Relaxed surfaces of Cu29S4 (P4mm)

Miller indices refer to the conventional cell with roughly a = 5.2 Å, c = 15.5 Å. A slab's termination, or an adsorbate's site, needn't be the most stable one. Unless it was free, the lattice is the bulk crystal's, which may come from another functional.

A (001) slab (29 Cu and 4 S atoms), relaxed in r2SCAN+rVV10 with the first 12 atoms held:
33
Lattice="5.1097 0 0 0 5.1097 0 0 0 27.8242" pbc="T T F"
Cu 1.279 1.279 11.947
Cu 3.831 1.279 11.947
Cu 1.279 3.831 11.947
Cu 3.831 3.831 11.947
Cu 0 0 13.675
Cu 2.555 0 13.701
Cu 0 2.555 13.701
Cu 2.555 2.555 13.687
Cu 1.274 1.274 15.435
Cu 3.836 1.274 15.435
Cu 1.274 3.836 15.435
Cu 3.836 3.836 15.435
S 0 0 7.093
S 2.555 2.555 7.094
Cu 1.277 1.277 8.428
Cu 3.833 1.277 8.428
Cu 1.277 3.833 8.428
Cu 3.833 3.833 8.428
Cu 0 0 10.197
Cu 2.555 0 10.223
Cu 0 2.555 10.223
Cu 2.555 2.555 10.193
Cu 2.555 2.555 17.139
Cu 0 0 17.191
Cu 2.555 0 17.184
Cu 0 2.555 17.184
Cu 1.31 1.31 18.952
Cu 3.799 1.31 18.952
Cu 1.31 3.799 18.952
Cu 3.799 3.799 18.952
S 2.555 0 20.465
S 0 2.555 20.465
Cu 0 0 20.629

A (103) slab (87 Cu and 12 S atoms), relaxed in r2SCAN+rVV10 with the first 39 atoms held:
99
Lattice="5.1097 0 0 0 22.051 0 0 0 25.22" pbc="T T F"
Cu 1.287 1.4 10.743
Cu 3.822 1.4 10.743
Cu 1.298 16.07 10.698
Cu 3.811 16.07 10.698
S 0 17.987 10.804
S 0 21.61 10.754
Cu 2.555 3.549 11.058
Cu 0 3.564 11.073
Cu 1.279 5.693 11.357
Cu 3.831 5.693 11.357
Cu 0 7.825 11.639
Cu 2.555 7.843 11.657
Cu 1.274 9.975 11.947
Cu 3.836 9.975 11.947
Cu 0 12.121 12.24
Cu 2.555 12.099 12.218
Cu 1.298 14.265 12.564
Cu 3.811 14.265 12.564
S 2.555 16.211 12.64
S 2.555 19.8 12.557
Cu 1.287 21.661 12.594
Cu 3.822 21.661 12.594
Cu 0 1.777 12.898
Cu 2.555 1.788 12.909
Cu 0 16.466 12.887
Cu 1.279 3.92 13.191
Cu 3.831 3.92 13.191
Cu 0 6.067 13.493
Cu 2.555 6.057 13.484
Cu 1.274 8.204 13.778
Cu 3.836 8.204 13.778
Cu 0 10.346 14.078
Cu 2.555 10.345 14.076
Cu 1.298 12.517 14.371
Cu 3.811 12.517 14.371
S 0 18.058 14.427
Cu 1.287 19.899 14.416
Cu 3.822 19.899 14.416
S 0 14.435 14.477
S 0 3.448 6.841
Cu 1.316 5.177 7.116
Cu 3.794 5.177 7.116
S 2.555 17.435 7.273
Cu 0 7.226 7.443
Cu 2.555 7.213 7.456
Cu 1.277 9.29 7.729
Cu 3.832 9.29 7.729
Cu 0 11.376 8.002
Cu 2.555 11.367 8.02
Cu 1.272 13.452 8.312
Cu 3.837 13.452 8.312
Cu 2.555 15.559 8.476
Cu 0 15.536 8.621
Cu 1.249 3.216 8.813
Cu 3.861 3.216 8.813
S 2.555 1.407 8.861
Cu 1.248 17.8 8.938
Cu 3.861 17.8 8.938
Cu 2.555 5.353 9.247
Cu 0 5.344 9.279
Cu 1.272 7.482 9.545
Cu 3.837 7.482 9.545
Cu 0 19.826 9.619
Cu 0 9.618 9.836
Cu 2.555 9.602 9.838
Cu 1.278 11.734 10.129
Cu 3.832 11.734 10.129
Cu 0 13.875 10.428
Cu 2.555 13.895 10.386
Cu 0 0.043 14.721
Cu 2.555 0.003 14.747
Cu 1.283 2.176 15.007
Cu 3.826 2.176 15.007
Cu 0 4.291 15.299
Cu 2.555 4.318 15.304
Cu 1.269 6.438 15.595
Cu 3.84 6.438 15.595
Cu 0 8.586 15.857
Cu 2.555 8.567 15.885
Cu 1.261 18.149 16.219
Cu 3.849 18.149 16.219
Cu 1.282 10.717 16.302
Cu 3.827 10.717 16.302
S 2.555 12.668 16.41
Cu 0 12.863 16.435
Cu 0 20.419 16.509
Cu 2.555 20.414 16.667
Cu 1.27 0.473 16.822
Cu 3.84 0.473 16.822
Cu 0 2.564 17.134
Cu 2.555 2.568 17.115
Cu 1.28 4.664 17.408
Cu 3.829 4.664 17.408
Cu 0 6.742 17.696
Cu 2.555 6.763 17.688
S 2.555 18.548 17.877
Cu 1.307 8.815 18.01
Cu 3.803 8.815 18.01
S 0 10.578 18.302

A (213) slab (145 Cu and 20 S atoms), relaxed in r2SCAN+rVV10 with the first 60 atoms held:
165
Lattice="11.4256 0 0 -2.2851 17.2704 0 0 0 24.6744" pbc="T T F"
Cu -1.143 9.111 10.409
Cu 4.57 9.091 10.417
Cu 2.857 7.278 10.577
Cu 8.571 7.279 10.58
Cu 6.855 5.465 10.74
Cu 1.143 5.442 10.751
Cu 5.147 3.624 10.916
Cu 10.856 3.622 10.91
Cu 3.428 1.822 11.071
Cu 9.14 1.794 11.084
Cu 5.151 17.205 11.235
Cu 4.012 11.412 11.286
Cu 9.716 11.405 11.27
S 5.713 12.888 11.265
S 3.428 15.657 11.312
Cu -0.543 17.22 11.269
Cu 7.998 9.545 11.466
Cu 2.285 9.559 11.46
Cu 9.14 15.331 11.453
Cu 0.569 7.732 11.627
Cu 6.283 7.733 11.63
Cu 4.57 5.895 11.799
Cu 10.283 5.908 11.794
Cu 2.855 4.079 11.968
Cu 8.564 4.076 11.962
Cu 1.143 2.247 12.132
Cu 6.855 2.246 12.133
Cu 5.114 0.396 12.301
Cu 10.845 0.41 12.335
Cu 1.709 11.869 12.343
Cu 7.413 11.862 12.326
S 9.14 13.298 12.332
S 6.855 16.11 12.361
Cu 0 9.998 12.515
Cu 5.713 10.018 12.506
Cu 4.001 8.186 12.677
Cu 9.712 8.185 12.674
Cu 7.998 6.349 12.848
Cu 2.285 6.373 12.838
Cu 0.576 4.531 13.014
Cu 6.286 4.529 13.007
Cu 4.57 2.701 13.181
Cu 10.283 2.729 13.169
Cu 2.866 0.842 13.332
Cu 8.597 0.856 13.366
Cu -0.558 12.319 13.383
Cu 5.146 12.312 13.367
S 1.143 13.795 13.362
S -1.143 16.564 13.41
Cu 3.428 10.452 13.563
Cu 9.14 10.466 13.557
Cu 4.57 16.238 13.551
Cu 1.713 8.64 13.727
Cu 7.424 8.639 13.724
Cu 0 6.802 13.897
Cu 5.713 6.815 13.891
Cu 3.994 4.984 14.059
Cu 9.71 4.986 14.065
Cu 2.285 3.153 14.23
Cu 7.998 3.154 14.23
S 3.426 9.935 6.734
Cu 1.5 9.086 7.095
Cu 7.412 9.43 7.213
S 8.324 15.862 7.322
Cu -0.184 7.517 7.378
Cu 5.724 7.664 7.374
Cu 9.597 5.795 7.544
Cu 3.985 5.872 7.559
Cu 7.92 4.04 7.722
Cu 2.251 4.128 7.736
S 4.465 14.654 7.75
Cu 0.55 2.342 7.918
Cu 6.242 2.253 7.908
S 6.827 11.533 7.924
Cu 4.499 0.513 8.087
Cu 10.255 0.585 8.055
Cu -0.592 9.835 8.077
Cu 5.157 10.059 8.091
Cu 6.292 15.842 8.083
Cu 9.081 8.099 8.308
Cu 3.49 8.169 8.296
Cu 0.648 15.947 8.303
Cu 7.397 6.349 8.461
Cu 1.726 6.41 8.451
Cu 5.705 4.536 8.638
Cu 0.006 4.621 8.613
Cu 3.981 2.764 8.794
Cu 9.722 2.791 8.817
Cu 2.271 0.932 9.008
Cu 8.027 0.956 8.98
Cu 2.83 10.481 8.959
S -1.114 11.793 8.986
Cu 5.507 13.123 8.965
Cu 4.047 16.465 9.046
Cu -1.796 16.183 9.063
Cu 8.542 10.464 9.151
Cu 1.13 8.603 9.402
Cu 6.85 8.615 9.415
Cu 3.087 14.258 9.493
Cu -0.595 6.793 9.583
Cu 5.137 6.797 9.562
Cu 3.424 4.996 9.732
Cu 9.118 4.986 9.74
Cu 1.706 3.168 9.898
Cu 7.418 3.163 9.904
Cu 0.001 1.322 10.069
Cu 5.708 1.351 10.079
S 2.304 12.309 10.107
Cu 0.549 10.917 10.219
Cu 6.293 10.943 10.172
S -0.204 15.143 10.192
Cu 7.398 16.743 10.22
Cu 1.698 16.706 10.3
Cu 2.951 12.787 14.317
Cu 6.286 1.338 14.405
Cu 0.567 1.265 14.485
Cu 1.171 10.894 14.547
Cu 8.597 13.025 14.495
Cu 6.889 10.934 14.567
S 2.224 17.133 14.569
Cu -0.572 9.111 14.746
Cu 5.16 9.075 14.736
Cu 0.43 15.589 14.807
Cu 3.431 7.266 14.909
Cu 9.161 7.288 14.904
S 4.472 14.387 14.894
Cu 1.721 5.458 15.074
Cu 7.444 5.478 15.053
Cu 0.003 3.643 15.218
Cu 5.726 3.659 15.229
Cu 9.72 1.795 15.483
Cu 0.645 13.064 15.494
Cu 6.221 13.204 15.467
S 7.963 0.402 15.626
Cu -1.159 11.349 15.65
Cu 4.601 11.297 15.579
Cu 4.036 1.763 15.652
Cu 2.886 9.503 15.847
Cu 8.571 9.495 15.852
Cu 6.861 7.647 16.029
Cu 1.15 7.719 15.995
Cu 2.641 14.449 16.147
Cu -0.548 5.905 16.189
Cu 5.138 5.857 16.187
Cu 3.384 4.088 16.343
Cu 9.171 4.161 16.307
Cu 7.432 2.385 16.528
Cu 2.402 11.764 16.521
Cu 1.703 2.231 16.554
Cu 8.017 11.743 16.571
Cu -1.325 13.836 16.553
S 7.977 13.954 16.571
S -0.017 0.876 16.741
Cu 6.324 9.938 16.71
Cu 0.626 10.021 16.718
Cu 4.62 8.141 16.905
Cu -1.06 8.222 16.924
S 0.625 14.799 16.984
Cu 2.886 6.391 17.075
Cu 8.681 6.458 17.097
Cu 1.151 4.617 17.263
Cu 7.036 4.719 17.252
Cu 10.844 2.907 17.436
Cu 5.37 3.137 17.532
S 3.448 2.295 17.886

A (110) slab (87 Cu and 12 S atoms), relaxed in r2SCAN+rVV10 with the first 33 atoms held:
99
Lattice="7.2262 0 0 0 15.8515 0 0 0 23.2021" pbc="T T F"
Cu 1.807 0.001 10.713
Cu 5.42 0.001 10.713
Cu 0 1.734 10.707
Cu 3.613 1.734 10.718
Cu 1.807 3.481 10.713
Cu 5.42 3.481 10.713
Cu 0 5.247 10.742
Cu 3.613 5.247 10.683
S 1.807 6.699 10.713
S 5.42 6.699 10.713
Cu 0 10.585 10.726
Cu 3.613 10.585 10.699
Cu 1.807 12.37 10.713
Cu 5.42 12.37 10.713
Cu 0 14.098 10.715
Cu 3.613 14.098 10.71
Cu 1.812 1.734 12.519
Cu 5.414 1.734 12.519
Cu 0 3.45 12.519
Cu 3.613 3.483 12.519
Cu 1.777 5.247 12.519
Cu 5.449 5.247 12.519
Cu 3.613 7.054 12.519
S 0 9.221 12.519
S 3.613 9.269 12.519
Cu 1.793 10.585 12.519
Cu 5.434 10.585 12.519
Cu 0 12.349 12.519
Cu 3.613 12.354 12.519
Cu 1.804 14.098 12.519
Cu 5.422 14.098 12.519
Cu 0 15.838 12.519
Cu 3.613 15.826 12.519
Cu 0 4.365 6.647
S 1.654 5.841 6.583
S 5.572 5.841 6.583
Cu 0 10.914 7.073
Cu 3.613 1.571 7.194
Cu 0 1.828 7.169
Cu 2.049 3.415 7.18
Cu 5.177 3.415 7.18
Cu 3.613 10.771 7.185
Cu 1.862 12.453 7.176
Cu 5.364 12.453 7.176
Cu 0 14.029 7.18
Cu 3.613 14.161 7.182
Cu 1.738 15.828 7.178
Cu 5.488 15.828 7.178
Cu 3.613 5.398 7.298
Cu 0 7.024 7.678
S 0 9.119 8.375
S 3.613 9.217 8.776
Cu 1.801 1.733 8.918
Cu 5.425 1.733 8.918
Cu 0 3.484 8.945
Cu 1.714 5.378 8.882
Cu 5.512 5.378 8.882
Cu 1.754 10.494 8.917
Cu 5.472 10.494 8.917
Cu 1.802 14.117 8.945
Cu 5.424 14.117 8.945
Cu 0 15.827 8.909
Cu 3.613 15.81 8.947
Cu 3.613 3.482 8.994
Cu 0 12.356 8.973
Cu 3.613 12.366 8.958
Cu 1.809 0.023 14.303
Cu 5.417 0.023 14.303
Cu 0 1.708 14.297
Cu 3.613 1.726 14.288
Cu 1.79 3.447 14.275
Cu 5.437 3.447 14.275
Cu 3.613 5.201 14.31
Cu 0 5.294 14.312
Cu 1.817 12.365 14.316
Cu 5.409 12.365 14.316
Cu 0 14.114 14.29
Cu 3.613 14.114 14.296
Cu 0 10.615 14.372
Cu 3.613 10.614 14.367
S 1.846 6.695 14.533
S 5.381 6.695 14.533
Cu 0 8.051 14.522
Cu 0 12.444 16.024
Cu 1.786 14.163 16.034
Cu 5.44 14.163 16.034
Cu 3.613 15.847 16.045
Cu 0 0.003 16.055
Cu 1.805 1.723 16.064
Cu 5.421 1.723 16.064
Cu 0 3.391 16.066
Cu 3.613 3.37 16.072
Cu 1.815 5.022 16.058
Cu 5.411 5.022 16.058
Cu 3.613 12.506 16.082
Cu 1.817 10.656 16.24
Cu 5.41 10.656 16.24
S 0 9.45 16.345
S 3.613 10.81 17.433

A (102) slab (87 Cu and 12 S atoms), relaxed in r2SCAN+rVV10 with the first 41 atoms held:
99
Lattice="5.1097 0 0 0 18.8601 0 0 0 26.9017" pbc="T T F"
Cu 1.274 11.322 11.105
Cu 3.836 11.322 11.105
Cu 0 9.17 11.243
Cu 2.555 9.159 11.235
Cu 1.279 7.005 11.365
Cu 3.831 7.005 11.365
Cu 0 4.846 11.495
Cu 2.555 4.859 11.503
Cu 1.287 2.662 11.618
Cu 3.822 2.662 11.618
S 2.555 0.829 11.944
S 2.555 16.185 12.725
Cu 0 16.483 12.917
Cu 1.298 14.261 13.029
Cu 3.811 14.261 13.029
Cu 0 12.096 13.129
Cu 2.555 12.07 13.112
Cu 1.274 9.933 13.259
Cu 3.836 9.933 13.259
Cu 0 7.764 13.376
Cu 2.555 7.786 13.39
Cu 1.279 5.619 13.515
Cu 3.831 5.619 13.515
Cu 2.555 3.457 13.639
Cu 1.287 1.288 13.749
Cu 3.822 1.288 13.749
Cu 0 3.475 13.65
S 0 18.344 14.117
S 0 14.8 14.872
Cu 1.298 12.899 15.142
Cu 3.811 12.899 15.142
Cu 0 10.713 15.277
Cu 2.555 10.711 15.276
Cu 1.274 8.553 15.4
Cu 3.836 8.553 15.4
Cu 0 6.402 15.537
Cu 2.555 6.39 15.53
Cu 1.279 4.236 15.659
Cu 3.831 4.236 15.659
Cu 0 2.077 15.789
Cu 2.555 2.091 15.798
Cu 0 7.873 7.218
Cu 2.555 7.892 7.205
Cu 1.273 9.974 7.187
Cu 3.837 9.974 7.187
S 2.555 16.306 7.163
Cu 1.244 5.803 7.302
Cu 3.866 5.803 7.302
S 2.555 4.034 7.353
Cu 1.259 17.026 8.717
Cu 3.851 17.026 8.717
Cu 2.555 14.752 8.759
Cu 1.271 12.664 8.94
Cu 3.839 12.664 8.94
Cu 0 14.768 8.901
Cu 0 0.393 9.095
Cu 0 10.595 9.125
Cu 2.555 10.605 9.129
Cu 1.283 8.46 9.244
Cu 3.827 8.46 9.244
Cu 1.317 4.194 9.342
Cu 3.793 4.194 9.342
Cu 0 6.339 9.357
Cu 2.555 6.338 9.387
S 0 2.431 9.698
S 0 17.579 10.437
Cu 2.555 13.467 10.941
Cu 1.29 15.631 10.867
Cu 3.82 15.631 10.867
Cu 0 13.448 10.98
Cu 1.28 18.768 15.914
Cu 3.829 18.768 15.914
S 2.555 16.929 16.148
S 2.555 13.31 17.026
Cu 0 14.924 17.138
Cu 0 9.286 17.369
Cu 2.555 9.273 17.395
Cu 1.261 11.489 17.399
Cu 3.848 11.489 17.399
Cu 1.27 7.106 17.526
Cu 3.84 7.106 17.526
Cu 0 4.912 17.643
Cu 2.555 4.936 17.645
Cu 1.275 2.698 17.812
Cu 3.835 2.698 17.812
Cu 0 0.556 17.947
Cu 2.555 0.588 17.905
Cu 1.263 17.074 17.892
Cu 3.846 17.074 17.892
S 0 15.891 19.163
Cu 1.317 9.86 19.44
Cu 3.793 9.86 19.44
S 0 11.614 19.368
Cu 0 7.777 19.526
Cu 2.555 7.786 19.518
Cu 1.278 5.68 19.649
Cu 3.832 5.68 19.649
Cu 0 3.571 19.705
Cu 2.555 3.582 19.687

A (211) slab (145 Cu and 20 S atoms), relaxed in r2SCAN+rVV10 with the first 62 atoms held:
165
Lattice="11.4256 0 0 -4.5702 16.0153 0 0 0 25.4509" pbc="T T F"
Cu -0.576 15.032 10.642
Cu 5.14 15.033 10.649
Cu 1.709 6.111 10.789
Cu 7.413 6.109 10.771
Cu -2.285 9.686 10.837
S 3.428 10.037 10.787
Cu 0 0.815 10.962
Cu 5.713 0.828 10.96
Cu 5.151 11.551 11.117
S 9.14 7.493 11.153
Cu -0.543 11.557 11.154
Cu 1.713 2.632 11.279
Cu 7.424 2.632 11.276
Cu 1.143 13.415 11.454
Cu 6.855 13.385 11.458
Cu 3.428 4.424 11.596
Cu 9.14 4.44 11.593
Cu -2.855 15.195 11.769
Cu 2.862 15.196 11.776
Cu -0.558 6.273 11.911
Cu 5.146 6.27 11.893
S 6.855 10.2 11.917
Cu 3.428 0.978 12.093
Cu 9.14 1.003 12.089
S 1.143 7.703 12.277
Cu -2.866 11.722 12.303
Cu 2.828 11.717 12.267
Cu -0.569 2.795 12.408
Cu 5.142 2.795 12.406
Cu -1.143 13.548 12.589
Cu 4.57 13.546 12.589
Cu 1.143 4.608 12.724
Cu 6.855 4.587 12.727
Cu 0.57 15.359 12.911
Cu 6.279 15.358 12.904
Cu 2.843 6.435 13.033
S -1.143 10.363 13.048
Cu 8.565 6.437 13.05
Cu 4.57 10.012 13.099
Cu 6.855 1.141 13.223
Cu 1.143 1.154 13.221
S 4.57 7.819 13.415
Cu 0.581 11.877 13.379
Cu 6.312 11.883 13.416
Cu 2.854 2.958 13.538
Cu 8.568 2.958 13.541
Cu -3.428 13.741 13.716
Cu 2.285 13.711 13.72
Cu -1.143 4.75 13.857
Cu 4.57 4.766 13.855
Cu -1.709 15.522 14.038
Cu 4.001 15.521 14.031
Cu 0.576 6.596 14.155
Cu 6.297 6.599 14.173
S 2.285 10.526 14.179
Cu 4.57 1.329 14.351
Cu 10.283 1.304 14.354
S 7.998 8.03 14.539
Cu -1.742 12.043 14.528
Cu 3.99 12.048 14.565
Cu 0.572 3.121 14.667
Cu 6.286 3.121 14.67
S 3.281 11.187 6.818
Cu 6.528 3.327 7.082
Cu 8.323 4.806 7.187
S -1.266 5.948 7.262
Cu 5.56 11.864 7.264
Cu 2.838 5.184 7.404
Cu 6.198 14.584 7.432
Cu 0.564 14.587 7.462
Cu 1.155 0.297 7.713
Cu 6.809 0.423 7.682
S 7.527 10.87 7.651
Cu 2.898 9.182 7.751
Cu 1.184 10.958 7.762
Cu 2.744 2.21 7.939
Cu 8.535 2.204 7.95
Cu -3.539 13.009 8.099
Cu 2.404 13.026 8.066
Cu 4.508 3.777 8.274
Cu -1.068 3.911 8.268
S 2.355 7.159 8.322
Cu 6.24 5.476 8.359
Cu -1.707 14.677 8.437
Cu 3.999 14.816 8.408
Cu 0.589 5.814 8.512
Cu 4.497 0.571 8.657
Cu 10.271 0.594 8.671
Cu -1.911 11.276 8.755
Cu 0.558 2.303 9.026
Cu 3.956 11.15 8.966
Cu 6.251 2.277 9.126
Cu 0.009 12.992 9.197
S -0.158 10.086 9.265
Cu 5.633 13.116 9.288
Cu 2.235 4.08 9.418
Cu 7.978 4.082 9.417
Cu 9.666 6.095 9.476
Cu -4.001 14.886 9.546
Cu 1.719 14.878 9.525
Cu 3.912 5.93 9.57
S 5.75 7.174 9.735
Cu 2.293 0.688 9.839
Cu 8.021 0.675 9.857
Cu 7.271 11.16 9.9
Cu 1.664 11.326 10.141
Cu 3.987 2.448 10.201
Cu 9.733 2.472 10.157
Cu -2.308 13.194 10.327
Cu 3.409 13.239 10.362
Cu -0.016 4.299 10.475
Cu 5.683 4.288 10.509
Cu -0.006 13.853 14.837
Cu 5.734 13.876 14.821
Cu 2.283 4.929 14.981
Cu 7.999 4.933 14.976
Cu -4.011 15.695 15.145
Cu 1.713 15.694 15.122
Cu -0.026 10.3 15.237
Cu 4.046 6.701 15.312
Cu -1.7 6.781 15.302
Cu 2.26 1.45 15.466
Cu 7.994 1.474 15.456
S 5.706 10.735 15.481
Cu 1.743 12.213 15.649
Cu 7.444 12.179 15.664
Cu 4.007 3.254 15.761
Cu 9.709 3.256 15.768
S 0.072 8.171 15.882
Cu -2.277 14.05 15.92
Cu 3.447 14.066 15.939
Cu 0.031 5.053 16.053
Cu 5.762 5.081 16.132
Cu -0.574 15.864 16.238
Cu 5.194 15.878 16.27
Cu 7.375 9.398 16.355
Cu 7.425 6.848 16.523
Cu 1.857 7.037 16.496
Cu 5.738 1.55 16.617
S -2.191 10.848 16.598
Cu 0.038 1.603 16.657
Cu 5.069 12.414 16.841
Cu 1.727 3.358 16.909
Cu 7.43 3.391 16.903
Cu -0.42 12.227 16.86
Cu 1.153 14.336 16.996
Cu 6.877 14.227 17.074
Cu 3.488 5.122 17.164
Cu 9.112 5.149 17.185
Cu 7.503 0.019 17.344
Cu -2.807 15.94 17.369
Cu -0.608 6.812 17.549
Cu 3.437 1.755 17.619
Cu 9.192 1.801 17.637
Cu 5.029 7.009 17.699
Cu -2.814 12.679 17.783
Cu 5.183 3.502 17.879
Cu -0.541 3.656 17.913
Cu 2.799 12.857 17.942
Cu -1.063 14.38 18.117
Cu 4.647 14.422 18.06
Cu 1.222 5.33 18.237
S 6.808 8.152 18.155
S 2.933 6.832 18.469
S 0.659 12.946 18.704

A (111) slab (87 Cu and 12 S atoms), relaxed in r2SCAN+rVV10 with the first 41 atoms held:
99
Lattice="7.2262 0 0 3.6131 16.258 0 0 0 25.297" pbc="T T F"
Cu 3.613 8.316 10.593
Cu 7.226 8.31 10.62
Cu 3.613 0.987 10.789
Cu 7.226 0.955 10.782
Cu 5.42 10.053 11.003
Cu 9.033 10.053 11.003
Cu 1.777 2.707 11.182
Cu 5.449 2.707 11.182
Cu 3.613 11.739 11.385
Cu 7.226 11.738 11.389
Cu 3.613 4.469 11.583
Cu 5.42 13.448 11.777
Cu 9.033 13.448 11.777
S 3.613 6.628 12.075
S 7.226 6.582 12.065
Cu 3.613 15.138 12.167
Cu 7.226 15.14 12.157
Cu 1.793 7.912 12.368
Cu 5.434 7.912 12.368
Cu 1.807 0.584 12.55
Cu 5.42 0.584 12.55
Cu 3.613 9.636 12.761
Cu 7.226 9.631 12.76
Cu 7.226 2.312 12.914
Cu 3.613 2.299 12.972
Cu 5.422 11.337 13.148
Cu 9.03 11.337 13.148
S 1.807 3.721 13.265
S 5.42 3.721 13.265
Cu 3.613 13.022 13.532
Cu 7.226 13.034 13.535
Cu 5.414 14.737 13.924
Cu 9.038 14.737 13.924
Cu 3.613 7.507 14.143
Cu 7.226 7.513 14.115
Cu 3.613 0.152 14.305
Cu 7.226 0.184 14.312
Cu 5.42 9.25 14.526
Cu 9.033 9.25 14.526
Cu 1.836 1.904 14.704
Cu 5.39 1.904 14.704
Cu 3.613 9.369 7.189
Cu 7.226 9.356 7.181
Cu 5.427 10.942 7.559
Cu 9.026 10.942 7.559
Cu 3.613 12.541 7.937
Cu 7.226 12.547 7.944
S 7.226 7.386 8.342
Cu 5.421 14.234 8.33
Cu 9.031 14.234 8.33
S 3.613 7.477 8.373
Cu 3.613 15.903 8.702
Cu 7.226 15.925 8.716
Cu 5.439 8.702 8.835
Cu 9.013 8.702 8.835
Cu 1.795 1.315 9.098
Cu 5.431 1.315 9.098
Cu 3.613 10.46 9.293
Cu 7.226 10.459 9.296
Cu 3.613 2.986 9.378
Cu 7.226 3.015 9.383
S 1.814 4.285 9.421
S 5.412 4.285 9.421
Cu 5.418 12.16 9.665
Cu 9.035 12.16 9.665
Cu 7.226 5.666 9.89
Cu 3.613 13.829 10.023
Cu 7.226 13.826 10.021
Cu 5.424 15.534 10.42
Cu 9.028 15.534 10.42
Cu 3.613 10.953 14.887
Cu 7.226 10.956 14.883
Cu 7.226 3.757 15.144
Cu 5.419 12.668 15.286
Cu 9.034 12.668 15.286
Cu 3.613 14.333 15.647
Cu 7.226 14.326 15.652
S 7.226 5.934 15.789
Cu 1.824 7.101 15.943
Cu 5.402 7.101 15.943
Cu 5.426 16.024 16.013
Cu 9.026 16.024 16.013
Cu 7.226 8.915 16.18
Cu 3.613 8.963 16.248
Cu 7.226 1.531 16.45
Cu 3.613 1.566 16.445
Cu 5.44 10.612 16.593
Cu 9.012 10.612 16.593
S 1.796 2.858 16.91
S 5.43 2.858 16.91
Cu 3.613 12.257 16.974
Cu 7.226 12.272 16.985
S 3.613 6.991 17.149
Cu 5.417 13.951 17.374
Cu 9.036 13.951 17.374
Cu 3.613 15.571 17.742
Cu 7.226 15.581 17.744
Cu 1.807 0.93 18.079
Cu 5.419 0.93 18.079

A (100) slab (87 Cu and 12 S atoms), relaxed in r2SCAN+rVV10 with the first 33 atoms held:
99
Lattice="5.1097 0 0 0 15.8515 0 0 0 28.2124" pbc="T T F"
Cu 0 0.001 12.18
Cu 0 3.481 12.18
Cu 2.555 3.45 12.18
S 0 6.699 12.18
S 2.555 9.221 12.18
Cu 2.555 12.349 12.18
Cu 0 12.37 12.18
Cu 2.555 15.838 12.18
Cu 1.298 5.247 13.436
Cu 3.811 5.247 13.436
Cu 1.287 10.585 13.447
Cu 3.822 10.585 13.447
Cu 1.274 1.734 13.461
Cu 3.836 1.734 13.461
Cu 1.279 14.098 13.455
Cu 3.831 14.098 13.455
Cu 2.555 0.001 14.735
Cu 0 3.483 14.735
Cu 2.555 3.481 14.735
S 2.555 6.699 14.735
Cu 0 7.054 14.735
S 0 9.269 14.735
Cu 0 12.354 14.735
Cu 2.555 12.37 14.735
Cu 0 15.826 14.735
Cu 1.274 1.734 16.008
Cu 3.836 1.734 16.008
Cu 1.298 5.247 16.033
Cu 3.811 5.247 16.033
Cu 1.287 10.585 16.022
Cu 3.822 10.585 16.022
Cu 1.279 14.098 16.014
Cu 3.831 14.098 16.014
S 0 5.116 6.34
S 2.555 10.793 6.277
Cu 2.555 12.798 7.036
Cu 0 3.105 7.069
Cu 0 0.033 7.173
Cu 2.555 3.364 7.19
Cu 0 12.552 7.156
Cu 2.555 15.777 7.17
Cu 1.257 5.35 8.15
Cu 3.853 5.35 8.15
Cu 1.299 10.557 8.067
Cu 3.811 10.557 8.067
Cu 1.309 1.649 8.416
Cu 3.8 1.649 8.416
Cu 1.247 14.194 8.441
Cu 3.862 14.194 8.441
S 2.555 6.61 9.437
S 0 9.324 9.355
Cu 0 3.49 9.589
Cu 2.555 3.482 9.641
Cu 0 12.35 9.64
Cu 2.555 12.345 9.584
Cu 0 0.01 9.739
Cu 0 7.096 9.741
Cu 2.555 15.839 9.74
Cu 1.278 10.554 10.843
Cu 3.832 10.554 10.843
Cu 1.274 1.769 10.927
Cu 3.835 1.769 10.927
Cu 1.293 5.238 10.887
Cu 3.816 5.238 10.887
Cu 1.28 14.066 10.932
Cu 3.83 14.066 10.932
Cu 0 0.006 17.256
Cu 0 3.487 17.295
Cu 2.555 3.457 17.29
Cu 0 12.343 17.288
Cu 2.555 12.311 17.301
Cu 2.555 15.847 17.255
S 0 6.696 17.439
S 2.555 9.298 17.415
Cu 1.272 1.686 18.531
Cu 3.838 1.686 18.531
Cu 1.283 14.153 18.502
Cu 3.827 14.153 18.502
Cu 1.32 5.261 18.593
Cu 3.79 5.261 18.593
Cu 1.238 10.543 18.702
Cu 3.872 10.543 18.702
Cu 0 12.476 19.749
Cu 0 3.383 19.824
Cu 2.555 3.395 19.786
Cu 2.555 12.474 19.78
Cu 0 7.087 19.923
Cu 0 15.806 19.889
Cu 2.555 15.838 19.884
S 2.555 6.671 20.356
S 0 9.345 20.422
Cu 1.277 1.72 21.038
Cu 3.833 1.72 21.038
Cu 1.224 5.042 21.05
Cu 3.886 5.042 21.05
Cu 1.283 14.072 21.058
Cu 3.827 14.072 21.058
Cu 1.321 10.986 21.167
Cu 3.788 10.986 21.167
